Relaxed structures: Mn2ZrCSi

In Mn2ZrCSi, one C atom in 6 was replaced by B or N. All runs used one cell of 30 atoms, in which the atoms and the lattice relaxed.

Mn2ZrCSi (Cmcm), spin-polarized, relaxed in PBEsol:
{"group": "Cmcm", "cell": {"a": 3.485, "b": 10.304, "c": 6.814}, "sites": [["C", "4a", 0, 0, 0], ["Mn", "8f", 0, 0.169, 0.0589], ["Si", "4c", 0, 0.2622, 0.75], ["Zr", "4c", 0, 0.4575, 0.25]]}

Mn2ZrCSi (Cmcm), spin-polarized, relaxed in r2SCAN (doubtful):
{"group": "Cmcm", "cell": {"a": 3.494, "b": 10.508, "c": 6.903}, "sites": [["C", "4a", 0, 0, 0], ["Mn", "8f", 0, 0.1679, 0.059], ["Si", "4c", 0, 0.2604, 0.75], ["Zr", "4c", 0, 0.4618, 0.25]]}

B substituting for C in Mn2ZrCSi (Cmcm), 1 in 6, spin-polarized, relaxed in PBEsol:
{"group": "C2/m", "cell": {"a": 10.294, "b": 10.536, "c": 6.808, "beta": 90.27}, "sites": [["B", "2a", 0, 0, 0], ["C", "2c", 0, 0, 0.5], ["C", "4g", 0, 0.3341, 0], ["C", "4h", 0, 0.3347, 0.5], ["Mn", "4i", 0.1691, 0, 0.5616], ["Mn", "4i", 0.1762, 0, 0.9358], ["Mn", "8j", 0.1692, 0.3336, 0.941], ["Mn", "8j", 0.1693, 0.3353, 0.5598], ["Si", "4i", 0.2403, 0.5, 0.7508], ["Si", "8j", 0.2375, 0.1685, 0.7481], ["Zr", "4i", 0.0422, 0.5, 0.2499], ["Zr", "8j", 0.0429, 0.1687, 0.2526]]}

B substituting for C in Mn2ZrCSi (Cmcm), 1 in 6, spin-polarized, relaxed in r2SCAN (doubtful):
{"group": "C2/m", "cell": {"a": 10.51, "b": 10.536, "c": 6.916, "beta": 90.14}, "sites": [["B", "2a", 0, 0, 0], ["C", "2c", 0, 0, 0.5], ["C", "4g", 0, 0.3341, 0], ["C", "4h", 0, 0.3345, 0.5], ["Mn", "4i", 0.1678, 0, 0.5596], ["Mn", "4i", 0.1743, 0, 0.9384], ["Mn", "8j", 0.1675, 0.3329, 0.9405], ["Mn", "8j", 0.1681, 0.3342, 0.5594], ["Si", "4i", 0.2413, 0.5, 0.7508], ["Si", "8j", 0.2396, 0.1674, 0.749], ["Zr", "4i", 0.0378, 0.5, 0.2499], ["Zr", "8j", 0.0387, 0.1683, 0.252]]}

N substituting for C in Mn2ZrCSi (Cmcm), 1 in 6, spin-polarized, relaxed in PBEsol:
{"group": "C2/m", "cell": {"a": 10.312, "b": 10.413, "c": 6.82, "beta": 90.18}, "sites": [["C", "2c", 0, 0, 0.5], ["C", "4g", 0, 0.3325, 0], ["C", "4h", 0, 0.3327, 0.5], ["Mn", "4i", 0.166, 0, 0.0564], ["Mn", "4i", 0.1689, 0, 0.4422], ["Mn", "8j", 0.1689, 0.3332, 0.0584], ["Mn", "8j", 0.169, 0.3325, 0.4416], ["N", "2a", 0, 0, 0], ["Si", "4i", 0.2366, 0.5, 0.2504], ["Si", "8j", 0.2377, 0.1658, 0.2491], ["Zr", "4i", 0.0427, 0.5, 0.75], ["Zr", "8j", 0.0427, 0.167, 0.7486]]}

N substituting for C in Mn2ZrCSi (Cmcm), 1 in 6, spin-polarized, relaxed in r2SCAN (doubtful):
{"group": "C2/m", "cell": {"a": 10.702, "b": 10.339, "c": 6.931, "beta": 90.07}, "sites": [["C", "2c", 0, 0, 0.5], ["C", "4g", 0, 0.3308, 0], ["C", "4h", 0, 0.3322, 0.5], ["Mn", "4i", 0.1698, 0, 0.5548], ["Mn", "4i", 0.1707, 0, 0.9422], ["Mn", "8j", 0.1655, 0.3318, 0.5588], ["Mn", "8j", 0.1659, 0.331, 0.9411], ["N", "2a", 0, 0, 0], ["Si", "4i", 0.238, 0.5, 0.7503], ["Si", "8j", 0.2445, 0.167, 0.7488], ["Zr", "4i", 0.0348, 0.5, 0.2498], ["Zr", "8j", 0.0323, 0.1624, 0.2479]]}
